Relaxed structures from a DFT study of a Si dangling bond (backed by three C) near the interface of SiO2 on the polar faces of 4H-SiC

They can include metastable forms and reference structures, such as a clean host or a free molecule. Learned potentials proposed many of the starting structures, and made any amorphous part.

A periodic cell (C182H15O126Si240, charge -1), relaxed in HSE06:
563
Lattice="10.6704 11.089 0 -11.524 11.089 0 -0.8096 0.6209 25.9901" pbc="T T T"
C 4.057 4.633 0.512
C 3.631 15.722 0.514
C 3.166 7.624 0.638
C 2.738 18.713 0.638
C 0.968 5.3 0.735
C -4.944 6.862 0.714
C 6.153 6.862 0.714
C -2.826 9.032 0.712
C 8.271 9.032 0.712
C -3.561 12.135 0.745
C 7.536 12.136 0.744
C -6.59 12.722 0.66
C 4.508 12.722 0.659
C 0.541 16.389 0.735
C 1.886 2.381 0.774
C -1.083 3.052 0.804
C -1.914 6.068 0.816
C 0.181 8.29 0.816
C -5.793 9.817 0.792
C 5.304 9.817 0.793
C -8.781 10.561 0.773
C 2.317 10.561 0.774
C -0.674 11.202 0.781
C 10.423 11.203 0.78
C 1.459 13.469 0.775
C -1.51 14.141 0.804
C -4.493 14.979 0.79
C 6.604 14.979 0.79
C -2.341 17.157 0.816
C -0.246 19.379 0.816
Si 2.75 5.851 1.183
Si -7.898 13.986 1.245
Si 3.2 13.985 1.246
Si 2.323 16.94 1.183
Si -6.224 8.086 1.343
Si 4.873 8.086 1.344
Si -4.065 10.327 1.285
Si 7.032 10.327 1.284
Si -5.791 16.218 1.304
Si 5.307 16.218 1.305
Si 0.606 3.579 1.4
Si -2.361 4.32 1.403
Si -0.227 6.585 1.448
Si -3.245 7.322 1.359
Si 1.893 8.819 1.357
Si -1.118 9.5 1.389
Si -7.064 11.043 1.374
Si 4.033 11.043 1.374
Si -10.066 11.751 1.395
Si 1.031 11.75 1.396
Si -4.928 13.265 1.364
Si 6.169 13.265 1.364
Si 0.179 14.668 1.4
Si -2.788 15.409 1.403
Si -0.654 17.673 1.448
Si -3.673 18.411 1.359
Si 1.466 19.908 1.356
Si -1.545 20.589 1.389
Si -1.892 12.454 1.512
Si 9.205 12.455 1.512
C 2.75 5.842 3.131
C 2.323 16.931 3.131
C -3.223 7.319 3.239
C -6.221 8.072 3.224
C 4.876 8.072 3.224
C 1.904 8.805 3.241
C -4.064 10.313 3.199
C 7.033 10.313 3.199
C -7.063 11.036 3.249
C 4.034 11.036 3.25
C -4.931 13.24 3.246
C 6.167 13.24 3.246
C -7.904 13.987 3.17
C 3.193 13.986 3.17
C -5.798 16.2 3.202
C 5.299 16.2 3.202
C -3.65 18.408 3.239
C 1.477 19.894 3.24
C 0.619 3.609 3.273
C -2.362 4.357 3.271
C -0.222 6.571 3.298
C -1.099 9.521 3.267
C -10.056 11.757 3.271
C 1.041 11.756 3.271
C -1.923 12.476 3.343
C 9.175 12.477 3.343
C 0.192 14.697 3.273
C -2.789 15.446 3.271
C -0.649 17.66 3.298
C -1.526 20.61 3.267
Si 2.341 4.126 3.83
Si 4.446 6.341 3.831
Si -4.507 8.572 3.842
Si 6.59 8.572 3.842
Si 1.914 15.214 3.829
Si 4.02 17.43 3.83
Si 0.21 1.896 3.931
Si -0.653 4.844 3.901
Si -3.661 5.595 3.861
Si 1.496 7.072 3.86
Si -1.517 7.804 3.896
Si -7.492 9.307 3.873
Si 3.605 9.307 3.874
Si 0.617 10.025 3.89
Si -2.372 10.75 3.908
Si 8.724 10.75 3.908
Si -5.354 11.518 3.87
Si 5.743 11.518 3.87
Si -8.34 12.268 3.865
Si 2.757 12.267 3.865
Si -0.217 12.984 3.931
Si -3.227 13.722 3.899
Si 7.871 13.722 3.899
Si -6.216 14.476 3.851
Si 4.882 14.476 3.851
Si -1.08 15.932 3.9
Si -4.088 16.684 3.86
Si 1.07 18.161 3.858
Si -1.944 18.893 3.895
Si 0.19 21.115 3.888
C 2.344 4.125 5.736
C -3.656 5.596 5.748
C 4.452 6.343 5.73
C 1.494 7.073 5.75
C -4.508 8.566 5.737
C 6.588 8.566 5.738
C -6.212 14.469 5.746
C 4.885 14.47 5.747
C 1.917 15.214 5.736
C -4.083 16.685 5.747
C 4.026 17.432 5.73
C 1.067 18.162 5.75
C 0.201 1.897 5.8
C -0.654 4.85 5.774
C -1.513 7.807 5.774
C -7.491 9.304 5.763
C 3.606 9.304 5.763
C 0.621 10.029 5.779
C -2.374 10.753 5.784
C 8.723 10.754 5.784
C -5.355 11.505 5.757
C 5.742 11.506 5.757
C -8.34 12.261 5.762
C 2.757 12.262 5.763
C -0.226 12.986 5.8
C -3.228 13.72 5.775
C 7.869 13.721 5.774
C -1.082 15.938 5.774
C -1.94 18.896 5.773
C 0.194 21.118 5.778
Si 0.641 3.63 6.388
Si -2.369 4.361 6.378
Si 2.762 5.844 6.39
Si -0.215 6.579 6.379
Si -3.233 7.328 6.367
Si -6.212 8.067 6.374
Si 4.883 8.066 6.377
Si 1.907 8.797 6.398
Si -1.086 9.53 6.407
Si -4.082 10.277 6.401
Si 7.014 10.277 6.401
Si -7.061 11.026 6.394
Si 4.037 11.025 6.396
Si -10.042 11.758 6.408
Si 1.055 11.756 6.41
Si -1.945 12.483 6.391
Si 9.152 12.484 6.391
Si -4.939 13.226 6.382
Si 6.159 13.226 6.382
Si -7.912 13.981 6.391
Si 3.186 13.981 6.391
Si 0.214 14.717 6.385
Si -2.797 15.45 6.377
Si -5.796 16.2 6.364
Si 5.303 16.2 6.364
Si 2.336 16.932 6.386
Si -0.643 17.667 6.374
Si -3.661 18.416 6.366
Si 1.481 19.887 6.393
Si -1.514 20.62 6.404
C -2.365 4.358 8.248
C -0.21 6.583 8.248
C -3.235 7.335 8.236
C -2.792 15.447 8.25
C -5.797 16.202 8.24
C 5.3 16.202 8.242
C -0.638 17.672 8.246
C -3.662 18.422 8.237
C 0.646 3.63 8.26
C 2.76 5.842 8.28
C -6.21 8.065 8.265
C 4.886 8.064 8.266
C -9.189 8.798 8.279
C 1.908 8.797 8.281
C -1.084 9.534 8.285
C -4.082 10.28 8.288
C 7.014 10.28 8.287
C -7.062 11.021 8.286
C 4.036 11.021 8.286
C -10.044 11.76 8.293
C 1.053 11.759 8.292
C -1.946 12.479 8.259
C 9.151 12.481 8.258
C -4.942 13.215 8.259
C 6.155 13.216 8.26
C -7.91 13.974 8.283
C 3.187 13.975 8.285
C 0.22 14.717 8.258
C 2.333 16.931 8.279
C -1.512 20.625 8.283
Si -1.932 6.117 8.83
Si -4.533 14.948 8.836
Si 6.568 14.948 8.837
Si -2.361 17.205 8.825
Si -1.055 3.108 8.853
Si 1.055 5.349 8.924
Si -4.93 6.832 8.891
Si -7.907 7.566 8.917
Si 3.187 7.565 8.928
Si 0.202 8.299 8.915
Si -2.797 9.046 8.909
Si -5.787 9.784 8.924
Si 5.307 9.783 8.926
Si -8.764 10.524 8.917
Si 2.333 10.522 8.922
Si -11.761 11.268 8.91
Si -0.662 11.264 8.914
Si -3.649 12.007 8.919
Si 7.448 12.008 8.918
Si -6.641 12.742 8.942
Si 4.457 12.74 8.943
Si -9.613 13.493 8.928
Si 1.484 13.488 8.928
Si -1.482 14.194 8.85
Si -7.489 15.697 8.922
Si 3.609 15.697 8.918
Si 0.627 16.435 8.912
Si -5.362 17.92 8.892
Si -0.228 19.39 8.902
Si -3.228 20.135 8.905
C -1.042 3.094 10.708
C -1.93 6.122 10.668
C -1.469 14.181 10.707
C -4.539 14.936 10.682
C 6.559 14.938 10.683
C -2.361 17.21 10.67
C 1.054 5.343 10.822
C -4.929 6.831 10.783
C -7.903 7.568 10.818
C 3.194 7.566 10.822
C 0.198 8.295 10.796
C -2.799 9.045 10.798
C -5.786 9.783 10.823
C 5.309 9.784 10.824
C -8.768 10.524 10.802
C 2.329 10.523 10.798
C -11.765 11.275 10.797
C -0.666 11.273 10.8
C -3.644 12.012 10.824
C 7.453 12.012 10.824
C -9.615 13.499 10.828
C 1.482 13.498 10.828
C -7.484 15.696 10.812
C 3.613 15.699 10.82
C 0.626 16.432 10.816
C -5.358 17.919 10.783
C -0.232 19.384 10.788
C -3.228 20.134 10.795
C -6.642 12.737 10.864
C 4.455 12.74 10.864
Si -2.36 4.361 11.092
Si -2.791 15.442 11.089
Si -5.323 5.093 11.386
Si -0.243 6.565 11.433
Si -3.207 7.296 11.39
Si -9.2 8.8 11.416
Si -1.076 9.536 11.404
Si -4.074 10.278 11.439
Si 7.018 10.28 11.439
Si -10.051 11.768 11.407
Si 1.05 11.758 11.41
Si -4.918 13.253 11.449
Si 6.18 13.255 11.449
Si -5.758 16.18 11.387
Si 2.339 16.932 11.45
Si -0.685 17.65 11.394
Si -3.645 18.387 11.386
Si -1.511 20.633 11.393
Si -1.509 1.429 11.454
Si 0.606 3.629 11.462
Si 2.759 5.849 11.483
Si -6.194 8.059 11.461
Si 4.895 8.058 11.469
Si 1.898 8.786 11.452
Si -7.073 10.998 11.479
Si 4.018 10.997 11.479
Si -1.934 12.512 11.454
Si -7.92 13.995 11.497
Si 3.175 13.99 11.498
Si 0.178 14.709 11.455
C -2.356 4.339 12.813
C -2.782 15.425 12.81
C -5.279 5.081 13.263
C 2.8 5.845 13.346
C -0.288 6.531 13.303
C -3.199 7.27 13.283
C -9.22 8.796 13.288
C 1.886 8.8 13.296
C -1.076 9.554 13.27
C -4.076 10.28 13.324
C 7.02 10.279 13.325
C -10.048 11.766 13.261
C 1.049 11.767 13.264
C -5.702 16.168 13.264
C -0.712 17.62 13.292
C -3.623 18.356 13.278
C -1.508 20.646 13.259
C -1.513 1.453 13.425
C 0.566 3.629 13.409
C -6.18 8.054 13.4
C 4.917 8.053 13.403
C -7.076 10.977 13.4
C 4.023 10.986 13.397
C -1.94 12.54 13.426
C -4.902 13.266 13.38
C 6.197 13.268 13.376
C 0.137 14.716 13.405
C 2.357 16.948 13.352
C -7.938 14.002 13.45
C 3.156 14.012 13.456
Si -0.898 4.812 13.842
Si -3.455 5.438 13.787
Si -1.33 15.88 13.838
Si -3.889 16.522 13.784
Si -1.931 18.902 13.839
Si -2.739 2.886 13.869
Si -6.541 6.297 13.913
Si 4.538 6.289 13.912
Si -1.489 7.8 13.851
Si -10.481 10.047 13.877
Si 0.635 10.029 13.887
Si -2.361 10.769 13.925
Si 8.728 10.776 13.922
Si -3.167 13.968 13.867
Si 0.994 18.16 13.887
Si 0.226 1.881 13.987
Si 2.259 4.208 14.032
Si -4.433 8.525 13.954
Si 6.655 8.523 13.954
Si -7.542 9.214 14.027
Si 3.542 9.216 14.028
Si -5.352 11.518 13.961
Si 5.74 11.521 13.957
Si -8.361 12.237 13.954
Si 2.734 12.234 13.955
Si -0.2 12.96 13.987
Si -6.18 14.505 13.954
Si 4.923 14.503 13.952
Si 1.82 15.284 14.034
Si 1.419 7.071 14.142
C -2.38 4.405 15.127
C -2.803 15.494 15.125
H 0.835 18.23 15.335
O -6.309 6.161 15.543
O 4.802 6.167 15.544
O -1.585 7.941 15.48
O -10.428 10.21 15.522
O 0.663 10.228 15.531
O -1.984 19.032 15.469
O 0.421 1.651 15.649
O -4.124 8.572 15.587
O 6.993 8.561 15.584
O -7.774 8.937 15.646
O -2.373 10.517 15.557
O 8.736 10.512 15.553
O -5.463 11.534 15.579
O 5.64 11.545 15.574
O -8.573 12.109 15.585
O 2.523 12.131 15.587
O -6.025 14.718 15.587
O 5.081 14.718 15.584
O 2.036 4.414 15.663
O 3.365 8.995 15.661
O -0.002 12.758 15.65
O 1.565 15.576 15.651
Si -2.624 9.006 16.118
Si -3.038 20.091 16.115
H -2.401 4.445 16.212
Si -9.999 11.631 16.208
Si 1.1 11.641 16.211
H -2.821 15.535 16.21
Si -6.349 16.008 16.511
Si 4.754 16.002 16.508
H -0.706 1.767 17.08
Si 2.393 5.14 17.071
O 2.431 6.747 17.097
Si -8.027 8.247 17.104
Si 3.042 8.246 17.077
Si -5.316 11.844 17.14
Si 5.78 11.838 17.138
H -1.134 12.848 17.075
Si 1.97 16.225 17.085
O 2.011 17.84 17.085
O -4.085 12.867 17.328
O 7.01 12.863 17.332
O -7.644 15.682 17.417
O 3.449 15.661 17.398
O -4.835 5.277 17.647
O -5.252 16.357 17.644
O -2.369 8.957 17.689
O -6.648 12.559 17.736
O 4.449 12.556 17.737
O -2.775 20.035 17.683
O -6.573 8.19 17.794
O 4.492 8.191 17.801
O -9.882 11.489 17.811
O 1.22 11.509 17.815
O -1.088 1.554 17.941
O -5.05 10.415 17.868
O 6.045 10.406 17.854
O -1.514 12.642 17.939
O 2.051 9.1 18.04
O -9.023 9.095 18.059
O 1.498 4.585 18.308
O 1.078 15.683 18.322
Si -2.922 13.249 18.38
Si 8.172 13.249 18.381
O -2.395 3.782 18.512
O -2.813 14.87 18.512
Si -5.533 9.075 18.639
Si 5.55 9.065 18.623
O -2.166 6.486 18.71
O -2.586 17.573 18.711
Si -2.72 7.995 18.93
Si -9.628 10.319 18.928
Si 1.471 10.322 18.918
Si -3.153 19.08 18.923
O -4.762 19.159 19.017
O -4.33 8.08 19.051
Si -6.985 13.313 19.133
Si 4.116 13.308 19.134
Si -5.233 5.039 19.239
Si -5.661 16.129 19.234
O -8.545 13.696 19.274
O 2.556 13.699 19.276
O -6.055 14.577 19.418
O 5.043 14.577 19.411
Si -2.417 5.078 19.482
Si -2.844 16.166 19.483
Si 1.875 3.72 19.631
Si 1.452 14.805 19.644
H -6.282 5.938 19.711
O 0.066 10.035 19.657
H -6.704 17.032 19.709
O -0.366 21.103 19.651
O -3.348 12.552 19.778
O 7.748 12.552 19.78
O -6.25 9.556 19.991
O 4.872 9.559 19.992
O -3.893 5.231 20.128
O 2.512 10.654 20.14
O -4.319 16.319 20.125
O 0.52 3.018 20.178
O -8.599 10.66 20.154
O 0.094 14.108 20.182
O -2.052 8.6 20.256
O -6.576 12.254 20.275
O 4.526 12.255 20.279
O -2.499 19.693 20.254
O -1.328 4.855 20.647
O -1.754 15.945 20.649
Si -7.05 10.771 20.663
Si 4.056 10.766 20.658
Si -1.008 9.693 20.809
Si -1.444 20.776 20.807
O 2.427 4.662 20.862
O 2.004 15.749 20.872
Si -0.519 3.603 21.283
O -1.854 10.976 21.315
O 9.247 10.979 21.311
Si -2.851 12.255 21.277
Si 8.247 12.256 21.278
Si -0.948 14.693 21.286
O -1.554 2.461 21.735
O -1.982 13.549 21.735
O 1.056 6.7 21.764
O 0.629 17.787 21.765
O -0.243 9.012 22.068
O -0.678 20.095 22.063
Si 1.655 5.245 22.166
O -6.586 10.691 22.215
O 4.513 10.689 22.214
O -4.177 12.03 22.203
O 6.923 12.029 22.205
Si 1.227 16.333 22.174
O 0.411 4.221 22.48
O -0.017 15.308 22.483
Si 0.196 7.636 22.763
Si -0.233 18.723 22.762
Si -5.476 11.531 23.06
Si 5.622 11.53 23.059
O -1.121 6.791 23.225
O -1.549 17.877 23.225
O 2.536 5.49 23.504
O 2.106 16.58 23.511
O -6.299 12.658 23.845
O 4.798 12.659 23.843
O 1.147 7.922 24.048
O 0.718 19.014 24.046
O -2.264 4.463 24.13
O -2.691 15.55 24.13
O -7.402 14.789 24.245
O 3.693 14.789 24.244
O -1.339 2.034 24.341
O -6.026 5.997 24.326
O -7.166 8.187 24.287
O -4.425 8.249 24.306
O 3.932 8.187 24.288
O -4.933 10.651 24.289
O 6.164 10.652 24.291
O -1.766 13.123 24.341
O -6.453 17.086 24.326
O -4.851 19.338 24.306
O -8.719 10.119 24.353
O 2.378 10.118 24.354
O -2.388 10.381 24.361
O -11.099 11.252 24.355
O -0.001 11.252 24.355
O -8.895 12.672 24.386
O 2.202 12.672 24.386
O -2.815 21.47 24.36
Si -1.503 5.878 24.493
Si -1.931 16.965 24.494
Si -7.848 16.263 24.614
Si 3.25 16.262 24.618
Si -5.784 7.517 24.839
Si 5.314 7.517 24.839
Si -8.661 8.565 24.779
Si 2.437 8.565 24.78
Si -3.787 9.678 24.849
Si 7.31 9.679 24.849
Si -7.442 13.293 24.765
Si 3.656 13.292 24.765
Si -9.599 11.325 24.923
Si 1.498 11.325 24.924
Si -1.466 11.631 24.91
Si 9.631 11.632 24.91
Si -2.299 3.124 25.072
Si -2.726 14.211 25.073
O -0.097 5.667 25.314
O -0.524 16.756 25.314
O -2.541 6.765 25.374
O -4.075 13.233 25.36
O 7.022 13.234 25.36
O -2.968 17.853 25.374
H 0.993 3.01 25.67
H -0.648 8.865 25.713
H -6.632 10.449 25.69
H 4.465 10.449 25.69
H 0.567 14.098 25.671
H -5.273 15.586 25.686
H 5.825 15.587 25.687
H -1.075 19.954 25.712
